Relaxed structures: F-43m ErNiSb(110) on P42/mnm SnO2(110)

3 cells of ErNiSb(110) on 4 of SnO2(110), with [001] along [001]; the film is strained by +2.5% and +1.4% in the plane and −1.1% along its normal. The learned potential PET-MAD placed the film on the substrate, for up to three pairs of terminations. DFT then relaxed up to 6 Å on each side of the interface, with the rest of the substrate held and the rest of the film rigid, and the same atoms of each slab alone.

The interface (30 Er, 30 Ni, 96 O, 30 Sb and 48 Sn atoms), relaxed in r2SCAN+rVV10:
234
Lattice="6.4097 0 0 0 13.4405 0 0 0 56" pbc="T T F"
O 3.204 0 7.473
O 6.409 0 7.473
O 3.204 6.721 7.473
O 6.409 6.721 7.473
O 1.602 2.111 8.646
O 4.807 2.111 8.646
O 1.602 4.6 8.644
O 4.806 4.6 8.644
Sn 1.602 6.716 8.639
Sn 4.807 6.716 8.639
O 1.602 8.831 8.646
O 4.807 8.831 8.646
O 1.602 11.32 8.644
O 4.806 11.32 8.644
Sn 1.602 13.437 8.639
Sn 4.807 13.437 8.639
Sn 3.204 3.356 8.909
Sn 6.409 3.356 8.909
Sn 3.204 10.076 8.909
Sn 6.409 10.076 8.909
O 0.001 6.716 10.086
O 3.206 6.716 10.086
O 0.001 13.437 10.086
O 3.206 13.437 10.086
O -0.001 3.359 10.902
O 3.204 3.359 10.902
O -0.001 10.08 10.902
O 3.204 10.08 10.902
Sn 0 6.718 12.133
Sn 3.205 6.718 12.133
Sn 0 13.438 12.133
Sn 3.205 13.438 12.133
O 1.603 1.313 12.179
O 4.807 1.313 12.179
Sn 1.602 3.358 12.222
Sn 4.807 3.358 12.222
O 1.602 5.403 12.181
O 4.807 5.403 12.181
O 1.603 8.033 12.179
O 4.807 8.033 12.179
Sn 1.602 10.078 12.222
Sn 4.807 10.078 12.222
O 1.602 12.123 12.181
O 4.807 12.123 12.181
O 0 3.36 13.479
O 3.205 3.36 13.479
O 0 10.08 13.479
O 3.205 10.08 13.479
O 0 0 14.226
O 3.205 0 14.226
O 0 6.72 14.226
O 3.205 6.72 14.226
Sn 1.602 0 15.533
Sn 4.807 0 15.533
O 1.602 2.054 15.533
O 4.807 2.054 15.533
Sn 0 3.36 15.533
Sn 3.205 3.36 15.533
O 1.602 4.666 15.533
O 4.807 4.666 15.533
Sn 1.602 6.72 15.533
Sn 4.807 6.72 15.533
O 1.602 8.774 15.533
O 4.807 8.774 15.533
Sn 0 10.08 15.533
Sn 3.205 10.08 15.533
O 1.602 11.386 15.533
O 4.807 11.386 15.533
O 0 0 16.839
O 3.205 0 16.839
O 0 6.72 16.839
O 3.205 6.72 16.839
O 0 3.36 17.587
O 3.205 3.36 17.587
O 0 10.08 17.587
O 3.205 10.08 17.587
Sn 0 0 18.893
Sn 3.205 0 18.893
O 1.602 1.306 18.893
O 4.807 1.306 18.893
Sn 1.602 3.36 18.893
Sn 4.807 3.36 18.893
O 1.602 5.414 18.893
O 4.807 5.414 18.893
Sn 0 6.72 18.893
Sn 3.205 6.72 18.893
O 1.602 8.026 18.893
O 4.807 8.026 18.893
Sn 1.602 10.08 18.893
Sn 4.807 10.08 18.893
O 1.602 12.134 18.893
O 4.807 12.134 18.893
O 0 3.36 20.199
O 3.205 3.36 20.199
O 0 10.08 20.199
O 3.205 10.08 20.199
O 0 0 20.947
O 3.205 0 20.947
O 0 6.72 20.947
O 3.205 6.72 20.947
Sn 1.611 0.001 22.231
O 4.81 2.05 22.246
Sn 3.214 3.365 22.227
Sn 6.402 3.37 22.244
O 4.806 4.672 22.25
O 4.807 8.77 22.243
Sn 3.215 10.076 22.225
Sn 6.402 10.072 22.242
O 4.81 11.394 22.247
Sn 4.801 0.002 22.255
O 1.602 2.059 22.31
O 1.606 4.659 22.281
Sn 1.565 6.721 22.253
Sn 4.849 6.721 22.288
O 1.606 8.784 22.279
O 1.603 11.383 22.313
O 3.181 6.722 23.526
O 0.023 0.005 23.553
O 3.186 0.008 23.598
O 0.025 6.722 23.658
O 3.25 3.377 24.285
O 6.368 3.392 24.311
O 6.365 10.043 24.307
O 3.256 10.053 24.279
Sn 1.616 3.285 25.448
Sn 1.619 10.153 25.436
O 4.824 1.37 25.515
Sn 3.188 6.721 25.48
O 4.818 12.07 25.508
Sn 6.373 13.433 25.557
Sn 3.279 0.001 25.667
Sn 4.781 3.39 25.73
O 4.739 5.424 25.691
O 4.738 8.019 25.693
Sn 4.783 10.052 25.727
O 1.618 12.178 25.821
O 1.609 1.259 25.879
O 1.686 5.393 25.938
O 1.686 8.051 25.935
Sn 6.362 6.724 26.18
O 0.127 3.33 26.927
O 0.131 10.129 26.919
O 3.057 3.381 26.957
O 3.058 10.066 26.951
Er 1.543 4.45 28.278
Er 1.544 9.022 28.278
Er 1.406 0.042 28.428
Sb 4.627 0.022 28.562
Ni 6.11 2.29 28.728
Ni 6.097 6.741 28.712
Ni 6.112 11.198 28.714
Sb 4.795 4.564 29.046
Sb 4.8 8.923 29.045
Ni 2.861 0.025 30.709
Sb 1.312 2.269 30.718
Sb 1.285 6.742 30.743
Sb 1.316 11.222 30.708
Er 4.481 2.201 30.825
Ni 2.917 4.483 30.804
Ni 2.921 9.005 30.8
Er 4.485 11.287 30.822
Er 4.401 6.744 30.982
Er 1.295 0.022 32.94
Sb 4.509 0.023 33.006
Ni 6.12 2.253 32.994
Er 1.281 4.499 32.965
Sb 4.5 4.469 33.026
Ni 6.132 6.744 33.021
Er 1.282 8.99 32.962
Sb 4.502 9.019 33.026
Ni 6.12 11.233 32.993
Ni 2.902 0.024 35.165
Sb 1.296 2.263 35.164
Er 4.487 2.264 35.165
Ni 2.902 4.504 35.165
Sb 1.296 6.743 35.164
Er 4.487 6.744 35.165
Ni 2.902 8.985 35.165
Sb 1.296 11.223 35.164
Er 4.487 11.224 35.165
Sb 4.501 0.023 37.349
Sb 4.501 4.503 37.349
Sb 4.501 8.983 37.349
Er 1.282 0.024 37.35
Ni 6.106 2.264 37.35
Er 1.282 4.504 37.35
Ni 6.106 6.744 37.35
Er 1.282 8.984 37.35
Ni 6.106 11.225 37.35
Ni 2.902 0.024 39.535
Sb 1.296 2.263 39.534
Er 4.487 2.264 39.535
Ni 2.902 4.504 39.535
Sb 1.296 6.743 39.534
Er 4.487 6.744 39.535
Ni 2.902 8.985 39.535
Sb 1.296 11.223 39.534
Er 4.487 11.224 39.535
Er 1.282 0.024 41.72
Sb 4.501 0.023 41.719
Ni 6.106 2.264 41.72
Er 1.282 4.504 41.72
Sb 4.501 4.503 41.719
Ni 6.106 6.744 41.72
Er 1.282 8.984 41.72
Sb 4.501 8.983 41.719
Ni 6.106 11.225 41.72
Ni 2.902 0.024 43.905
Sb 1.296 2.263 43.903
Er 4.487 2.264 43.905
Ni 2.902 4.504 43.905
Sb 1.296 6.743 43.903
Er 4.487 6.744 43.905
Ni 2.902 8.985 43.905
Sb 1.296 11.223 43.903
Er 4.487 11.224 43.905
Er 1.28 0.022 46.124
Sb 4.51 0.023 46.144
Ni 6.079 2.261 46.129
Er 1.28 4.502 46.124
Sb 4.51 4.503 46.144
Ni 6.079 6.742 46.129
Er 1.28 8.982 46.124
Sb 4.51 8.983 46.144
Ni 6.079 11.222 46.129
Ni 2.842 0.02 48.16
Ni 2.842 4.5 48.16
Ni 2.842 8.98 48.16
Sb 1.362 2.26 48.413
Er 4.534 2.264 48.356
Sb 1.362 6.741 48.413
Er 4.534 6.744 48.356
Sb 1.362 11.221 48.413
Er 4.534 11.224 48.356

The strained slab of F-43m ErNiSb(110) alone (30 Er, 30 Ni and 30 Sb atoms), relaxed in r2SCAN+rVV10:
90
Lattice="6.4097 0 0 0 13.4405 0 0 0 33.6" pbc="T T F"
Sb 4.544 0.023 6.918
Sb 4.544 4.504 6.918
Sb 4.544 8.984 6.918
Er 1.291 0.024 7.027
Er 1.29 4.504 7.027
Er 1.29 8.984 7.027
Ni 6.088 2.263 7.204
Ni 6.088 6.743 7.204
Ni 6.088 11.223 7.204
Ni 2.833 0.024 9.174
Sb 1.316 2.264 9.164
Er 4.479 2.264 9.16
Ni 2.833 4.504 9.173
Sb 1.316 6.744 9.164
Er 4.479 6.744 9.16
Ni 2.833 8.984 9.173
Sb 1.316 11.224 9.164
Er 4.479 11.224 9.16
Er 1.271 0.024 11.352
Sb 4.496 0.024 11.354
Ni 6.113 2.264 11.364
Er 1.271 4.504 11.352
Sb 4.496 4.504 11.354
Ni 6.113 6.744 11.364
Er 1.271 8.984 11.352
Sb 4.496 8.984 11.354
Ni 6.113 11.224 11.364
Ni 2.901 0.025 13.534
Sb 1.295 2.264 13.533
Er 4.486 2.264 13.535
Ni 2.901 4.505 13.534
Sb 1.295 6.744 13.533
Er 4.486 6.745 13.535
Ni 2.901 8.985 13.534
Sb 1.295 11.224 13.533
Er 4.486 11.225 13.535
Er 1.281 0.024 15.719
Sb 4.5 0.024 15.718
Ni 6.106 2.265 15.719
Er 1.281 4.505 15.719
Sb 4.5 4.504 15.718
Ni 6.106 6.745 15.719
Er 1.281 8.985 15.719
Sb 4.5 8.984 15.718
Ni 6.106 11.225 15.719
Ni 2.901 0.025 17.904
Sb 1.295 2.264 17.903
Er 4.486 2.264 17.904
Ni 2.901 4.505 17.904
Sb 1.295 6.744 17.903
Er 4.486 6.745 17.904
Ni 2.901 8.985 17.904
Sb 1.295 11.224 17.903
Er 4.486 11.225 17.904
Er 1.281 0.024 20.089
Sb 4.5 0.024 20.088
Ni 6.106 2.265 20.089
Er 1.281 4.505 20.089
Sb 4.5 4.504 20.088
Ni 6.106 6.745 20.089
Er 1.281 8.985 20.089
Sb 4.5 8.984 20.088
Ni 6.106 11.225 20.089
Ni 2.901 0.025 22.274
Sb 1.295 2.264 22.273
Er 4.486 2.264 22.274
Ni 2.901 4.505 22.274
Sb 1.295 6.744 22.273
Er 4.486 6.745 22.274
Ni 2.901 8.985 22.274
Sb 1.295 11.224 22.273
Er 4.486 11.225 22.274
Er 1.279 0.022 24.493
Sb 4.509 0.024 24.513
Ni 6.078 2.262 24.498
Er 1.279 4.502 24.493
Sb 4.509 4.504 24.513
Ni 6.078 6.742 24.498
Er 1.279 8.983 24.493
Sb 4.509 8.984 24.513
Ni 6.078 11.222 24.498
Ni 2.841 0.02 26.529
Ni 2.841 4.501 26.529
Ni 2.841 8.981 26.529
Er 4.533 2.264 26.725
Er 4.533 6.745 26.725
Er 4.533 11.225 26.725
Sb 1.361 2.261 26.783
Sb 1.361 6.741 26.783
Sb 1.361 11.221 26.783
